Relaxed surfaces of NiHo3Bi3 (I-4m2)

Miller indices refer to the conventional cell with roughly a = 4.5 Å, c = 19.1 Å. A slab's termination, or an adsorbate's site, needn't be the most stable one. Unless it was free, the lattice is the bulk crystal's, which may come from another functional.

A (001) slab (3 Bi, 3 Ho and 1 Ni atoms), relaxed in RPBE with the first 3 atoms held:
7
Lattice="4.5473 0 0 0 4.5473 0 0 0 21.8698" pbc="T T F"
Bi 0 2.274 6.381
Ho 2.274 0 6.536
Ni 0 0 8.103
Bi 2.274 0 9.692
Ho 0 2.274 9.809
Ho 2.274 0 12.784
Bi 0 2.274 13.102

A (001) slab with C added as an adsorbate (6 Bi, 1 C, 6 Ho and 2 Ni atoms), relaxed in RPBE with the first 8 atoms held:
15
Lattice="4.5473 4.5473 0 -4.5473 4.5473 0 0 0 21.8698" pbc="T T F"
Bi 0 2.274 6.281
Bi 0 6.821 6.281
Ho -2.274 4.547 6.576
Ho 2.274 4.547 6.576
Ho 0 2.274 9.592
Ho 0 6.821 9.592
Bi -2.274 4.547 9.661
Bi 2.274 4.547 9.661
Ni 0 0 11.309
Ni 0 4.547 11.309
Bi 0.026 2.273 12.871
Bi -0.025 6.821 12.871
Ho -2.274 4.461 12.977
Ho 2.274 4.634 12.977
C -2.274 2.274 13.825

A (001) slab with C added as an adsorbate (6 Bi, 1 C, 6 Ho and 2 Ni atoms), relaxed in RPBE with the first 8 atoms held:
15
Lattice="4.5473 4.5473 0 -4.5473 4.5473 0 0 0 21.8698" pbc="T T F"
Bi 0 2.274 6.281
Bi 0 6.821 6.281
Ho -2.274 4.547 6.576
Ho 2.274 4.547 6.576
Ho 0 2.274 9.592
Ho 0 6.821 9.592
Bi -2.274 4.547 9.661
Bi 2.274 4.547 9.661
Ni 0 4.548 11.158
Ni 0 0.001 11.329
Ho -2.294 4.549 12.907
Ho 2.294 4.549 12.907
Bi 0 2.407 13
Bi 0 6.691 13
C 0 0.002 13.364

A (001) slab with CH3 added as an adsorbate (6 Bi, 1 C, 3 H, 6 Ho and 2 Ni atoms), relaxed in RPBE with the first 8 atoms held:
18
Lattice="4.5473 4.5473 0 -4.5473 4.5473 0 0 0 21.8698" pbc="T T F"
Bi 0 2.274 6.281
Bi 0 6.821 6.281
Ho -2.274 4.547 6.576
Ho 2.274 4.547 6.576
Ho 0 2.274 9.592
Ho 0 6.821 9.592
Bi -2.274 4.547 9.661
Bi 2.274 4.547 9.661
Ni 0.027 4.547 11.274
Ni 4.52 4.547 11.27
Bi 0.006 2.269 12.882
Ho 2.277 4.547 12.861
Bi 0.004 6.823 12.881
Ho -2.261 4.543 13.226
C -2.172 4.531 15.588
H -2.548 3.583 16.014
H -1.151 4.666 15.989
H -2.785 5.337 16.033

A (001) slab with CH3 added as an adsorbate (6 Bi, 1 C, 3 H, 6 Ho and 2 Ni atoms), relaxed in RPBE with the first 6 atoms held:
18
Lattice="4.5473 4.5473 0 -4.5473 4.5473 0 0 0 21.8698" pbc="T T F"
Bi 0 2.274 6.381
Bi 0 6.821 6.381
Ho -2.274 4.547 6.536
Ho 2.274 4.547 6.536
Ni 0 0 8.103
Ni 0 4.547 8.103
Bi -2.273 4.548 9.741
Bi 2.273 4.547 9.677
Ho 0 2.274 9.823
Ho 0 6.821 9.823
Ho 2.277 4.543 12.811
Bi 0.003 2.27 13.042
Bi 0.001 6.818 13.042
Ho -2.268 4.541 13.443
C -2.234 4.513 15.77
H -2.548 3.535 16.176
H -1.226 4.719 16.171
H -2.912 5.272 16.2

A (001) slab (6 Bi, 6 Ho and 2 Ni atoms), relaxed in RPBE with the first 8 atoms held:
14
Lattice="4.5473 4.5473 0 -4.5473 4.5473 0 0 0 21.8698" pbc="T T F"
Bi 0 2.274 6.281
Bi 0 6.821 6.281
Ho -2.274 4.547 6.576
Ho 2.274 4.547 6.576
Ho 0 2.274 9.592
Ho 0 6.821 9.592
Bi -2.274 4.547 9.661
Bi 2.274 4.547 9.661
Ni -4.546 4.547 11.267
Ni 0 4.547 11.267
Ho -2.273 4.547 12.834
Ho 2.274 4.547 12.83
Bi 0.001 2.273 12.979
Bi 0.001 6.821 12.979
